Relaxed structures from a DFT study of Ga on Si's site next to interstitial C in Si (Fd-3m)

They can include metastable forms, forms that only their symmetry keeps from distorting, and reference structures, such as a clean host or a free molecule. Many lattices were held, and may come from another functional. Learned potentials proposed many of the starting structures, and made any amorphous part.

A supercell with the defect (1 C, 1 Ga and 215 Si atoms, charge -1), relaxed in r2SCAN:
217
Lattice="16.3327 0 0 0 0 16.3327 0 -16.3327 0" pbc="T T T"
Si 6.126 -15.654 0.678
Si 0.671 -15.649 0.667
Si 11.535 -15.645 0.668
Si 3.401 -12.929 0.678
Si 8.845 -12.929 0.689
Si 14.276 -12.905 0.667
Si 0.676 -10.205 0.683
Si 6.126 -10.21 0.689
Si 11.567 -10.205 0.68
Si 3.41 -7.52 0.668
Si 8.85 -7.487 0.68
Si 14.289 -7.488 0.684
Si 0.676 -4.783 0.662
Si 6.15 -4.779 0.667
Si 11.566 -4.766 0.684
Si 3.406 -2.051 0.667
Si 8.85 -2.046 0.683
Si 14.272 -2.046 0.662
Si 4.763 -14.292 2.033
Si 15.638 -14.269 2.005
Si 2.039 -11.566 2.035
Si 7.482 -11.573 2.05
Si 12.921 -11.561 2.05
Si 15.65 -8.851 2.046
Si 10.208 -8.847 2.044
Si 2.039 -6.173 1.994
Si 7.494 -6.133 2.05
Si 12.932 -6.123 2.046
Si 4.786 -3.417 2.005
Si 10.204 -3.405 2.046
Si 15.635 -3.42 2.007
Si 2.03 -0.692 2.014
Si 7.489 -0.683 2.035
Si 12.882 -0.683 1.994
Si 10.194 -14.291 2.056
Si 4.764 -8.861 2.056
Si 14.217 -15.617 3.297
Si 3.437 -4.837 3.297
Si 3.392 -15.663 3.369
Si 8.828 -15.655 3.416
Si 0.668 -12.921 3.382
Si 6.115 -12.94 3.41
Si 11.558 -12.923 3.412
Si 3.4 -10.227 3.416
Si 8.845 -10.21 3.406
Si 14.286 -10.205 3.414
Si 0.68 -7.493 3.4
Si 6.132 -7.497 3.412
Si 11.569 -7.486 3.407
Si 8.85 -4.769 3.414
Si 14.293 -4.762 3.408
Si 0.66 -2.062 3.352
Si 6.134 -2.054 3.382
Si 11.562 -2.043 3.4
Si 2.046 -3.528 4.594
Si 15.526 -0.676 4.593
Si 2.031 -14.295 4.717
Si 4.76 -0.691 4.716
Si 7.452 -14.309 4.784
Si 12.922 -14.29 4.757
Si 4.746 -11.603 4.784
Si 10.194 -11.569 4.775
Si 15.649 -11.573 4.768
Si 2.042 -8.853 4.764
Si 7.486 -8.861 4.775
Si 12.932 -8.834 4.778
Si 4.765 -6.133 4.757
Si 10.22 -6.123 4.778
Si 15.673 -6.117 4.763
Si 7.482 -3.405 4.768
Si 12.937 -3.383 4.763
Si 10.202 -0.68 4.764
Si 0.522 -15.645 5.913
Si 3.411 -2.2 5.914
Si 6.074 -15.676 6.146
Si 11.551 -15.639 6.125
Si 3.379 -12.98 6.146
Si 8.822 -12.936 6.131
Si 14.3 -12.949 6.132
Si 0.679 -10.212 6.128
Si 6.119 -10.233 6.131
Si 11.568 -10.207 6.128
Si 3.416 -7.504 6.125
Si 8.848 -7.487 6.128
Si 14.302 -7.462 6.13
Si 0.734 -4.764 6.084
Si 6.106 -4.756 6.132
Si 11.592 -4.753 6.13
Si 8.843 -2.043 6.129
Si 14.291 -1.988 6.084
Si 1.757 -0.966 6.948
Ga 15.886 -3.169 7.425
Si 4.665 -14.39 7.548
Si 10.194 -14.283 7.486
Si 15.669 -14.329 7.483
Si 2.037 -11.581 7.488
Si 7.459 -11.596 7.504
Si 12.933 -11.573 7.482
Si 4.772 -8.861 7.486
Si 10.223 -8.832 7.492
Si 15.655 -8.841 7.485
Si 2.056 -6.133 7.458
Si 7.482 -6.122 7.482
Si 13.012 -6.043 7.509
Si 4.726 -3.387 7.483
Si 10.214 -3.4 7.485
Si 7.474 -0.685 7.488
Si 12.922 -0.667 7.458
C 2.156 -0.561 8.604
Si 8.839 -15.653 8.847
Si 14.286 -15.665 8.844
Si 11.566 -12.929 8.846
Si 3.402 -10.216 8.847
Si 8.844 -10.211 8.844
Si 14.294 -10.209 8.844
Si 0.685 -7.471 8.839
Si 6.126 -7.489 8.846
Si 11.608 -7.446 8.833
Si 3.39 -4.768 8.843
Si 8.846 -4.761 8.844
Si 14.426 -4.629 8.835
Si 11.584 -2.037 8.839
Si 0.698 -12.959 8.851
Si 6.075 -12.98 8.854
Si 6.096 -2.025 8.851
Si 3.368 -15.687 9.102
Si 0.935 -1.786 9.133
Si 7.484 -14.293 10.216
Si 12.933 -14.291 10.203
Si 4.762 -11.571 10.216
Si 10.21 -11.563 10.207
Si 15.656 -11.584 10.194
Si 2.04 -8.844 10.199
Si 7.492 -8.845 10.207
Si 12.937 -8.836 10.199
Si 4.764 -6.122 10.203
Si 10.219 -6.118 10.199
Si 15.658 -6.099 10.201
Si 7.472 -3.399 10.194
Si 12.955 -3.396 10.201
Si 10.211 -0.682 10.199
Si 2.05 -14.216 10.317
Si 2.079 -3.452 10.288
Si 4.838 -0.673 10.316
Si 15.602 -0.643 10.289
Si 11.567 -15.652 11.565
Si 0.663 -15.616 11.619
Si 6.181 -15.643 11.639
Si 3.412 -12.873 11.64
Si 8.847 -12.925 11.565
Si 14.291 -12.929 11.57
Si 0.681 -10.211 11.56
Si 6.13 -10.208 11.565
Si 11.572 -10.196 11.561
Si 3.403 -7.488 11.565
Si 8.858 -7.483 11.561
Si 14.301 -7.474 11.554
Si 0.683 -4.79 11.609
Si 6.126 -4.764 11.57
Si 11.58 -4.754 11.554
Si 3.439 -2.059 11.619
Si 8.844 -2.041 11.56
Si 14.264 -2.039 11.61
Si 10.208 -14.288 12.925
Si 7.488 -11.567 12.931
Si 12.929 -11.561 12.923
Si 4.767 -8.847 12.925
Si 10.211 -8.844 12.929
Si 15.652 -8.844 12.913
Si 7.494 -6.126 12.923
Si 12.931 -6.124 12.917
Si 10.211 -3.403 12.913
Si 15.651 -3.404 12.941
Si 2.042 -0.681 12.936
Si 4.775 -14.28 12.953
Si 15.639 -14.269 12.967
Si 2.038 -11.533 12.965
Si 2.05 -6.144 12.952
Si 4.786 -3.416 12.967
Si 7.522 -0.684 12.964
Si 12.91 -0.672 12.952
Si 3.404 -15.651 14.293
Si 8.863 -15.648 14.304
Si 14.273 -15.642 14.307
Si 0.675 -12.909 14.31
Si 6.132 -12.923 14.305
Si 11.565 -12.923 14.284
Si 3.407 -10.192 14.304
Si 8.848 -10.207 14.291
Si 14.29 -10.196 14.279
Si 0.681 -7.504 14.293
Si 6.132 -7.49 14.284
Si 11.572 -7.482 14.287
Si 3.413 -4.782 14.307
Si 8.859 -4.765 14.279
Si 14.285 -4.769 14.289
Si 0.68 -2.042 14.295
Si 6.146 -2.047 14.31
Si 11.551 -2.041 14.293
Si 2.04 -14.287 15.649
Si 12.93 -8.844 15.65
Si 10.211 -6.125 15.65
Si 15.646 -6.138 15.641
Si 2.042 -3.412 15.648
Si 12.917 -3.408 15.641
Si 4.767 -0.682 15.649
Si 15.643 -0.681 15.648
Si 7.492 -14.289 15.657
Si 12.911 -14.279 15.657
Si 4.766 -11.563 15.657
Si 10.206 -11.568 15.654
Si 15.642 -11.547 15.651
Si 2.041 -8.854 15.654
Si 7.487 -8.849 15.654
Si 4.776 -6.144 15.657
Si 7.508 -3.413 15.651
Si 10.2 -0.681 15.654
